Relaxed structures: P63/mmc Nb4AlC3(0001) on Fm-3m MgS(100)

5 cells of Nb4AlC3(0001) on 3 of MgS(100), with [1-100] along [001]; the film is strained by −0.9% and −4.6% in the plane and +2.3% along its normal. The learned potential PET-MAD placed the film on the substrate, for up to three pairs of terminations. DFT then relaxed up to 6 Å on each side of the interface, with the rest of the substrate held and the rest of the film rigid, and the same atoms of each slab alone.

The interface (5 Al, 15 C, 21 Mg, 20 Nb and 21 S atoms), relaxed in r2SCAN+rVV10:
82
Lattice="3.6629 3.6629 0 -7.3259 3.6629 0 0 0 43.2" pbc="T T F"
S -1.833 1.828 7.543
S -5.496 5.491 7.543
S -1.833 5.491 7.543
Mg -3.666 3.662 7.726
Mg -0.003 3.662 7.726
Mg 3.66 3.662 7.726
Mg -1.832 1.831 10.154
Mg 1.831 1.831 10.154
S -3.664 3.66 10.234
S -0.001 3.66 10.234
Mg -1.832 5.494 10.154
S -3.664 7.323 10.234
Mg 0 0 12.798
S -1.832 1.831 12.798
S 1.832 1.831 12.798
Mg -3.663 3.663 12.798
Mg 0 3.663 12.798
S -1.831 5.494 12.798
S 0 0 15.388
Mg -1.832 1.831 15.388
Mg 1.832 1.831 15.388
S -3.663 3.663 15.388
S 0 3.663 15.388
Mg -1.831 5.494 15.388
Mg 0 0 17.978
S -1.832 1.831 17.978
S 1.831 1.831 17.978
Mg -3.663 3.663 17.978
Mg 0 3.663 17.978
S -1.831 5.494 17.978
Mg 1.854 1.854 20.519
Mg -1.861 1.825 20.586
S 0.021 3.613 20.573
S -7.306 3.681 20.618
S -3.711 3.686 20.575
Mg -1.836 5.466 20.591
S -1.821 1.795 23.101
S -1.862 5.509 23.111
Mg 0.127 0.131 23.197
Mg -3.557 3.589 23.192
Mg -0.076 3.761 23.192
S -5.383 5.603 23.791
Nb -2.706 1.666 25.809
Nb -1.989 4.613 25.81
Nb 0.253 2.364 25.852
Nb -4.954 3.906 25.85
Nb -4.215 6.764 25.931
C -1.04 1.166 27.017
C -3.212 3.369 27.012
C -0.285 4.106 27.01
C -2.489 6.278 27.02
C -5.443 5.535 27.103
Nb -1.525 2.858 28.345
Nb -0.802 5.797 28.346
Nb 1.399 3.602 28.368
Nb -6.67 4.318 28.397
Nb -3.722 5.058 28.369
C -2.756 1.64 29.719
C 0.17 2.365 29.731
C -4.954 3.825 29.731
C -2.017 4.562 29.718
C -4.227 6.754 29.737
Nb -1.057 1.129 31.074
Nb -3.255 3.327 31.074
Nb -0.325 4.06 31.074
Nb -5.453 5.525 31.074
Nb -2.522 6.257 31.074
C -1.559 2.827 32.395
C 1.372 3.559 32.395
C -6.687 4.292 32.395
C -3.756 5.025 32.395
C -0.826 5.757 32.395
Nb -2.791 1.597 33.614
Nb 0.14 2.329 33.614
Nb -4.988 3.794 33.614
Nb -2.058 4.527 33.614
Nb -4.256 6.725 33.614
Al -1.087 1.099 35.865
Al -3.285 3.296 35.865
Al -0.354 4.029 35.865
Al -5.483 5.494 35.865
Al -2.552 6.227 35.865

The strained slab of P63/mmc Nb4AlC3(0001) alone (5 Al, 15 C and 20 Nb atoms), relaxed in r2SCAN+rVV10:
40
Lattice="3.6629 3.6629 0 -7.3259 3.6629 0 0 0 23.04" pbc="T T F"
Nb -0.087 2.098 6.535
Nb -5.216 3.563 6.535
Nb -2.285 4.295 6.535
Nb 0.645 5.028 6.535
Nb -4.483 6.493 6.535
C -1.32 0.865 7.693
C -3.518 3.063 7.693
C -0.587 3.796 7.693
C -5.715 5.261 7.693
C -2.785 5.993 7.693
Nb -1.82 2.568 9.041
Nb 1.11 3.3 9.041
Nb -6.948 4.033 9.041
Nb -4.018 4.765 9.041
Nb -1.088 5.498 9.041
C -0.119 2.071 10.4
C -5.247 3.536 10.4
C -2.317 4.268 10.4
C 0.613 5.001 10.4
C -4.515 6.466 10.4
Nb -1.352 0.84 11.744
Nb -3.55 3.038 11.744
Nb -0.619 3.77 11.744
Nb -5.747 5.235 11.744
Nb -2.817 5.968 11.744
C -1.853 2.538 13.066
C 1.077 3.27 13.066
C -6.981 4.003 13.066
C -4.051 4.735 13.066
C -1.121 5.468 13.066
Nb -0.155 2.04 14.284
Nb -5.283 3.505 14.284
Nb -2.353 4.237 14.284
Nb 0.578 4.97 14.284
Nb -4.55 6.435 14.284
Al -1.382 0.809 16.535
Al -3.579 3.007 16.535
Al -0.649 3.74 16.535
Al -5.777 5.205 16.535
Al -2.847 5.937 16.535
